Relaxed structures from a DFT study of Cl2 adsorbed on Si(100)-(2×1), with one NH2 and one H on each dimer, and every NH2 on the same side of the row

They can include metastable forms and reference structures, such as a clean host or a free molecule. Learned potentials proposed many of the starting structures, and made any amorphous part.

A slab (Cl2H28N4Si56), relaxed in r2SCAN+rVV10 with the first 32 atoms held:
90
Lattice="10.8715 0 0 0 10.8715 0 0 0 28" pbc="T T F"
H 0.806 0.806 5.006
H 6.239 0.804 5
H 1.912 1.912 5.006
H 7.35 1.914 5
H 3.524 3.524 5.006
H 8.957 3.522 5
H 4.63 4.63 5.006
H 10.068 4.632 5
H 0.804 6.239 5
H 6.242 6.242 5.006
H 7.348 7.348 5.006
H 1.914 7.35 5
H 3.522 8.957 5
H 8.959 8.959 5.006
H 4.632 10.068 5
H 10.066 10.066 5.006
Si 0 0 5.928
Si 5.436 0 5.928
Si 2.718 2.718 5.928
Si 8.154 2.718 5.928
Si 0 5.436 5.928
Si 5.436 5.436 5.928
Si 2.718 8.154 5.928
Si 8.154 8.154 5.928
Si 4.077 1.359 7.287
Si 9.513 1.359 7.287
Si 1.359 4.077 7.287
Si 6.795 4.077 7.287
Si 4.077 6.795 7.287
Si 9.513 6.795 7.287
Si 1.359 9.513 7.287
Si 6.795 9.513 7.287
Si 8.132 0.025 8.644
Si 5.461 2.7 8.646
Si 10.846 2.742 8.641
Si 8.169 5.415 8.645
Si 2.697 5.461 8.645
Si 0.027 8.134 8.644
Si 5.413 8.174 8.644
Si 2.742 10.841 8.641
Si 1.353 1.35 9.907
Si 4.086 4.09 9.924
Si 6.788 6.794 9.929
Si 9.518 9.516 9.919
Si 6.797 1.363 10.082
Si 9.505 4.075 10.078
Si 1.366 6.801 10.084
Si 4.075 9.504 10.084
Si 0.001 0.004 11.245
Si 2.731 2.698 11.205
Si 8.166 8.149 11.229
Si 5.43 5.449 11.272
Si 8.158 2.716 11.49
Si 10.868 5.439 11.462
Si 2.728 8.145 11.503
Si 5.445 10.858 11.468
Si 9.6 1.297 12.746
Si 4.009 1.418 12.703
Si 1.433 3.988 12.665
Si 6.728 4.152 12.741
Si 9.443 6.862 12.725
Si 6.894 9.445 12.707
Si 1.284 9.584 12.73
Si 4.173 6.749 12.799
Si 2.219 0.507 13.934
Si 4.934 3.195 13.933
Si 3.218 4.893 13.9
Si 10.357 8.661 13.94
Si 0.538 2.239 13.964
Si 7.66 5.94 13.962
Si 6.004 7.697 14.014
Si 8.664 10.388 13.976
H 2.604 0.144 15.335
H 5.283 2.79 15.327
H 8.065 5.557 15.349
H 10.741 8.277 15.336
N 0.303 2.801 15.606
N 2.682 5.217 15.575
N 5.839 8.3 15.626
N 8.341 10.867 15.611
H 10.487 3.537 15.723
H 2.219 6.103 15.742
H 7.937 0.908 15.767
H 5.298 9.142 15.768
H 2.124 4.467 15.982
H 7.877 10.182 16.197
H 0.111 2.082 16.294
H 5.678 7.644 16.38
Cl 4.498 5.402 16.891
Cl 6.283 5.607 18.096

A slab (Cl2H28N4Si56), relaxed in r2SCAN+rVV10 with the first 32 atoms held:
90
Lattice="10.8715 0 0 0 10.8715 0 0 0 28" pbc="T T F"
H 0.806 0.806 5.006
H 6.239 0.804 5
H 1.912 1.912 5.006
H 7.35 1.914 5
H 3.524 3.524 5.006
H 8.957 3.522 5
H 4.63 4.63 5.006
H 10.068 4.632 5
H 0.804 6.239 5
H 6.242 6.242 5.006
H 7.348 7.348 5.006
H 1.914 7.35 5
H 3.522 8.957 5
H 8.959 8.959 5.006
H 4.632 10.068 5
H 10.066 10.066 5.006
Si 0 0 5.928
Si 5.436 0 5.928
Si 2.718 2.718 5.928
Si 8.154 2.718 5.928
Si 0 5.436 5.928
Si 5.436 5.436 5.928
Si 2.718 8.154 5.928
Si 8.154 8.154 5.928
Si 4.077 1.359 7.287
Si 9.513 1.359 7.287
Si 1.359 4.077 7.287
Si 6.795 4.077 7.287
Si 4.077 6.795 7.287
Si 9.513 6.795 7.287
Si 1.359 9.513 7.287
Si 6.795 9.513 7.287
Si 8.132 0.019 8.645
Si 5.456 2.691 8.644
Si 10.851 2.745 8.641
Si 8.182 5.415 8.644
Si 2.691 5.459 8.643
Si 0.016 8.131 8.647
Si 5.416 8.176 8.641
Si 2.742 10.854 8.644
Si 1.36 1.368 9.919
Si 4.066 4.069 9.916
Si 6.809 6.806 9.918
Si 9.506 9.507 9.931
Si 6.794 1.353 10.08
Si 9.524 4.084 10.083
Si 1.349 6.79 10.084
Si 4.082 9.512 10.074
Si 5.45 5.424 11.203
Si 0.008 10.869 11.226
Si 2.712 2.721 11.257
Si 8.153 8.153 11.272
Si 8.171 2.708 11.46
Si 0.002 5.438 11.509
Si 2.712 8.156 11.461
Si 5.449 10.85 11.483
Si 9.603 1.289 12.707
Si 3.999 1.4 12.712
Si 6.744 4.147 12.688
Si 4.165 6.725 12.671
Si 1.292 9.587 12.715
Si 1.424 3.999 12.776
Si 9.443 6.868 12.768
Si 6.87 9.441 12.776
Si 2.2 0.505 13.941
Si 4.965 3.191 13.882
Si 3.29 4.918 13.893
Si 7.637 5.92 13.95
Si 10.379 8.679 13.948
Si 0.478 2.221 14.005
Si 5.919 7.613 13.965
Si 8.693 10.393 13.973
H 2.598 0.109 15.329
H 5.312 2.867 15.305
H 7.952 5.506 15.347
H 10.758 8.39 15.357
N 8.481 0.014 15.631
N 0.033 2.673 15.597
N 3.092 5.402 15.611
N 5.334 7.824 15.61
H 7.763 0.693 15.847
H 4.708 8.606 15.762
H 0.078 3.626 15.928
H 3.688 6.195 15.864
H 10.274 2.094 16.13
H 3.251 4.655 16.278
H 6.039 7.831 16.337
H 8.505 10.168 16.343
Cl 1.078 5.95 16.362
Cl 9.993 6.384 17.234

A slab (Cl2H28N4Si56), relaxed in r2SCAN+rVV10 with the first 32 atoms held:
90
Lattice="10.8715 0 0 0 10.8715 0 0 0 28" pbc="T T F"
H 0.806 0.806 5.006
H 6.239 0.804 5
H 1.912 1.912 5.006
H 7.35 1.914 5
H 3.524 3.524 5.006
H 8.957 3.522 5
H 4.63 4.63 5.006
H 10.068 4.632 5
H 0.804 6.239 5
H 6.242 6.242 5.006
H 7.348 7.348 5.006
H 1.914 7.35 5
H 3.522 8.957 5
H 8.959 8.959 5.006
H 4.632 10.068 5
H 10.066 10.066 5.006
Si 0 0 5.928
Si 5.436 0 5.928
Si 2.718 2.718 5.928
Si 8.154 2.718 5.928
Si 0 5.436 5.928
Si 5.436 5.436 5.928
Si 2.718 8.154 5.928
Si 8.154 8.154 5.928
Si 4.077 1.359 7.287
Si 9.513 1.359 7.287
Si 1.359 4.077 7.287
Si 6.795 4.077 7.287
Si 4.077 6.795 7.287
Si 9.513 6.795 7.287
Si 1.359 9.513 7.287
Si 6.795 9.513 7.287
Si 8.132 0.023 8.64
Si 5.457 2.698 8.645
Si 10.847 2.744 8.644
Si 8.17 5.417 8.645
Si 2.696 5.457 8.645
Si 0.027 8.131 8.642
Si 5.414 8.176 8.645
Si 2.741 10.847 8.642
Si 1.357 1.356 9.914
Si 4.084 4.084 9.93
Si 6.788 6.794 9.93
Si 9.51 9.508 9.914
Si 6.796 1.36 10.075
Si 9.509 4.082 10.08
Si 1.366 6.798 10.081
Si 4.075 9.51 10.082
Si 10.866 0.002 11.231
Si 2.716 2.709 11.234
Si 8.16 8.15 11.236
Si 5.428 5.446 11.266
Si 8.149 2.718 11.475
Si 0.003 5.442 11.472
Si 2.737 8.14 11.49
Si 5.454 10.853 11.471
Si 9.581 1.292 12.72
Si 4.055 1.443 12.713
Si 1.447 4.022 12.707
Si 6.723 4.144 12.731
Si 9.455 6.874 12.725
Si 6.891 9.442 12.727
Si 1.274 9.559 12.709
Si 4.167 6.741 12.781
Si 2.168 0.56 13.784
Si 7.668 5.932 13.933
Si 0.472 2.281 13.95
Si 4.915 3.254 13.951
Si 3.182 4.973 13.993
Si 5.998 7.668 14
Si 10.359 8.667 13.961
Si 8.667 10.392 13.979
H 2.549 0.25 15.332
H 5.298 2.838 15.337
H 8.049 5.555 15.331
H 10.751 8.286 15.349
N 2.605 5.449 15.533
N 8.36 0.032 15.61
N 0.214 2.741 15.6
H 7.854 0.9 15.726
N 5.832 8.161 15.651
H 10.691 3.656 15.77
H 5.186 8.918 15.844
H 2.935 6.265 16.034
H 10.659 2.061 16.217
H 2.191 4.77 16.155
H 7.963 10.205 16.227
H 5.675 7.443 16.346
Cl 2.758 9.805 16.26
Cl 3.094 8.113 17.724

A slab (Cl2H28N4Si56), relaxed in r2SCAN+rVV10 with the first 32 atoms held:
90
Lattice="10.8715 0 0 0 10.8715 0 0 0 28" pbc="T T F"
H 0.806 0.806 5.006
H 6.239 0.804 5
H 1.912 1.912 5.006
H 7.35 1.914 5
H 3.524 3.524 5.006
H 8.957 3.522 5
H 4.63 4.63 5.006
H 10.068 4.632 5
H 0.804 6.239 5
H 6.242 6.242 5.006
H 7.348 7.348 5.006
H 1.914 7.35 5
H 3.522 8.957 5
H 8.959 8.959 5.006
H 4.632 10.068 5
H 10.066 10.066 5.006
Si 0 0 5.928
Si 5.436 0 5.928
Si 2.718 2.718 5.928
Si 8.154 2.718 5.928
Si 0 5.436 5.928
Si 5.436 5.436 5.928
Si 2.718 8.154 5.928
Si 8.154 8.154 5.928
Si 4.077 1.359 7.287
Si 9.513 1.359 7.287
Si 1.359 4.077 7.287
Si 6.795 4.077 7.287
Si 4.077 6.795 7.287
Si 9.513 6.795 7.287
Si 1.359 9.513 7.287
Si 6.795 9.513 7.287
Si 8.132 0.022 8.645
Si 5.458 2.7 8.642
Si 10.848 2.741 8.643
Si 8.174 5.415 8.645
Si 2.696 5.46 8.643
Si 0.025 8.13 8.643
Si 5.412 8.177 8.645
Si 2.741 10.846 8.643
Si 1.357 1.358 9.915
Si 4.076 4.08 9.922
Si 6.788 6.79 9.925
Si 9.519 9.512 9.922
Si 6.795 1.363 10.075
Si 9.514 4.081 10.081
Si 1.366 6.801 10.081
Si 4.072 9.506 10.084
Si 2.72 2.713 11.23
Si 8.149 8.153 11.237
Si 0.008 10.869 11.241
Si 5.42 5.445 11.255
Si 5.439 -0.001 11.465
Si 8.162 2.714 11.475
Si 0.019 5.428 11.476
Si 2.725 8.141 11.497
Si 9.599 1.294 12.723
Si 4.004 1.422 12.709
Si 1.449 4.001 12.723
Si 6.717 4.131 12.72
Si 9.483 6.884 12.717
Si 6.881 9.463 12.714
Si 1.297 9.59 12.73
Si 4.145 6.717 12.774
Si 7.624 5.98 13.845
Si 2.206 0.524 13.934
Si 4.932 3.198 13.941
Si 10.364 8.686 13.948
Si 0.488 2.25 13.969
Si 3.222 4.897 14.005
Si 5.945 7.706 13.967
Si 8.661 10.403 13.973
H 2.598 0.142 15.328
H 5.303 2.777 15.325
H 8.067 5.599 15.304
H 10.736 8.288 15.342
N 10.838 2.812 15.517
N 8.347 0.049 15.602
N 5.737 8.222 15.61
H 7.86 0.929 15.715
N 2.743 5.114 15.659
H 5.166 9.041 15.769
H 2.099 5.861 15.884
H 0.628 3.371 16.042
H 10.357 2.158 16.121
H 7.938 10.233 16.223
H 5.546 7.521 16.314
H 3.453 5.035 16.378
Cl 6.811 5.148 16.531
Cl 5.395 4.591 18.076

A slab (Cl2H28N4Si56), relaxed in r2SCAN+rVV10 with the first 32 atoms held:
90
Lattice="10.8715 0 0 0 10.8715 0 0 0 28" pbc="T T F"
H 0.806 0.806 5.006
H 6.239 0.804 5
H 1.912 1.912 5.006
H 7.35 1.914 5
H 3.524 3.524 5.006
H 8.957 3.522 5
H 4.63 4.63 5.006
H 10.068 4.632 5
H 0.804 6.239 5
H 6.242 6.242 5.006
H 7.348 7.348 5.006
H 1.914 7.35 5
H 3.522 8.957 5
H 8.959 8.959 5.006
H 4.632 10.068 5
H 10.066 10.066 5.006
Si 0 0 5.928
Si 5.436 0 5.928
Si 2.718 2.718 5.928
Si 8.154 2.718 5.928
Si 0 5.436 5.928
Si 5.436 5.436 5.928
Si 2.718 8.154 5.928
Si 8.154 8.154 5.928
Si 4.077 1.359 7.287
Si 9.513 1.359 7.287
Si 1.359 4.077 7.287
Si 6.795 4.077 7.287
Si 4.077 6.795 7.287
Si 9.513 6.795 7.287
Si 1.359 9.513 7.287
Si 6.795 9.513 7.287
Si 8.155 0.016 8.643
Si 5.44 2.705 8.638
Si 2.704 5.433 8.643
Si 8.174 5.415 8.642
Si 0.018 8.148 8.635
Si 5.41 8.18 8.647
Si 2.74 10.849 8.649
Si 10.847 2.743 8.651
Si 1.359 1.361 9.933
Si 6.792 6.794 9.92
Si 6.801 1.371 10.027
Si 4.053 4.043 9.968
Si 1.351 6.787 10.024
Si 9.55 9.536 9.958
Si 9.506 4.081 10.085
Si 4.073 9.515 10.09
Si 5.427 5.429 11.24
Si 8.17 8.156 11.223
Si 0.047 0.032 11.315
Si 2.681 2.674 11.324
Si 5.474 0.031 11.435
Si 0.004 5.467 11.446
Si 2.695 8.105 11.436
Si 8.12 2.716 11.455
Si 9.525 1.294 12.726
Si 1.429 4.083 12.728
Si 6.713 4.153 12.728
Si 4.153 6.733 12.716
Si 9.441 6.872 12.718
Si 1.296 9.508 12.747
Si 6.88 9.454 12.679
Si 4.071 1.422 12.764
H 4.141 9.453 13.644
Si 7.626 5.969 13.912
Si 5.961 7.684 13.929
Si 3.093 10.482 13.909
Si 10.802 2.798 13.98
Si 4.934 3.243 13.979
Si 3.242 4.973 13.992
Si 10.339 8.659 13.959
Si 8.614 10.377 13.977
N 9.711 3.84 14.789
H 8.893 3.459 15.244
H 10.052 4.646 15.293
Cl 1.035 1.73 15.416
H 5.317 2.883 15.378
H 7.893 5.705 15.359
H 10.707 8.267 15.357
N 8.021 10.841 15.537
N 2.961 5.476 15.627
N 5.761 8.147 15.597
H 2.563 6.388 15.799
H 5.038 8.831 15.797
H 7.403 10.17 15.98
Cl 3.131 10.359 16.006
H 8.683 0.332 16.209
H 5.666 7.378 16.249
H 2.614 4.803 16.296

A slab (H28N4Si56), relaxed in r2SCAN+rVV10 with the first 32 atoms held:
88
Lattice="10.8715 0 0 0 10.8715 0 0 0 28" pbc="T T F"
H 0.806 0.806 5.006
H 6.239 0.804 5
H 1.912 1.912 5.006
H 7.35 1.914 5
H 3.524 3.524 5.006
H 8.957 3.522 5
H 4.63 4.63 5.006
H 10.068 4.632 5
H 0.804 6.239 5
H 6.242 6.242 5.006
H 7.348 7.348 5.006
H 1.914 7.35 5
H 3.522 8.957 5
H 8.959 8.959 5.006
H 4.632 10.068 5
H 10.066 10.066 5.006
Si 0 0 5.928
Si 5.436 0 5.928
Si 2.718 2.718 5.928
Si 8.154 2.718 5.928
Si 0 5.436 5.928
Si 5.436 5.436 5.928
Si 2.718 8.154 5.928
Si 8.154 8.154 5.928
Si 4.077 1.359 7.287
Si 9.513 1.359 7.287
Si 1.359 4.077 7.287
Si 6.795 4.077 7.287
Si 4.077 6.795 7.287
Si 9.513 6.795 7.287
Si 1.359 9.513 7.287
Si 6.795 9.513 7.287
Si 8.127 0.024 8.648
Si 5.46 2.688 8.638
Si 10.855 2.738 8.648
Si 8.192 5.408 8.641
Si 2.69 5.463 8.645
Si 0.011 8.129 8.644
Si 5.411 8.182 8.64
Si 2.737 10.862 8.645
Si 1.362 1.368 9.938
Si 4.058 4.05 9.902
Si 6.812 6.801 9.898
Si 9.512 9.519 9.926
Si 6.796 1.364 10.091
Si 9.526 4.076 10.091
Si 1.338 6.789 10.086
Si 4.08 9.527 10.075
Si 5.473 5.387 11.162
Si 8.152 8.154 11.248
Si 0.029 10.844 11.243
Si 2.726 2.714 11.276
Si 2.676 8.194 11.445
Si 5.409 0.035 11.492
Si 8.188 2.7 11.489
Si 0.014 5.411 11.52
Si 4.124 6.689 12.547
Si 9.647 1.279 12.725
Si 6.728 4.13 12.71
Si 9.449 6.877 12.741
Si 6.882 9.502 12.73
Si 3.92 1.376 12.781
Si 1.433 3.966 12.805
Si 1.359 9.669 12.776
Si 5.913 7.613 13.722
Si 4.933 3.195 13.91
Si 3.288 4.959 13.904
Si 7.632 5.937 13.928
Si 10.417 8.669 13.926
Si 0.586 2.097 14.028
Si 8.716 10.38 13.973
Si 2.344 0.382 14.257
H 5.308 2.906 15.338
H 10.74 8.287 15.344
H 4.432 8.788 15.309
H 7.896 5.643 15.373
N 5.043 7.969 15.407
N 10.739 2.624 15.537
N 3.133 5.661 15.549
N 8.429 -0.001 15.629
H 4.428 7.148 15.627
H 2.261 6.168 15.678
H 7.682 0.655 15.813
H 10.107 1.936 15.934
H 5.67 8.144 16.188
H 0.514 2.92 16.258
H 3.186 4.97 16.291
H 8.467 10.169 16.354
